Relaxed point defects in BPd8 (Pmmm)

Each is one defect in a periodic cell, named by the atoms that it adds and removes. Nearby atoms may have rearranged, and its site needn't be the most stable one. Unless it was free, the lattice is the bulk crystal's, which may come from another functional.

One interstitial H atom (B2HPd16), relaxed in r2SCAN with the lattice free:
19
Lattice="0 0 5.8033 0 5.7309 -2.9016 -7.8168 0 14.5082" pbc="T T T"
Pd -0.013 4.245 -1.454
Pd -0.038 1.496 1.448
Pd -0.038 4.245 1.448
Pd -2.016 2.871 2.909
Pd -0.013 1.497 4.349
Pd -2.041 0.005 5.8
Pd -2.016 2.871 5.789
Pd -3.882 1.412 7.251
Pd -3.882 4.33 7.251
Pd -2.041 0.005 8.702
Pd -3.903 1.457 10.153
Pd -3.903 4.284 10.153
Pd -5.851 2.871 11.541
Pd -5.779 0.005 11.604
H -4.916 2.871 13.054
B -7.812 0.005 14.505
Pd -5.779 0.005 14.505
Pd -5.851 2.871 14.568
B -7.812 0.005 17.407
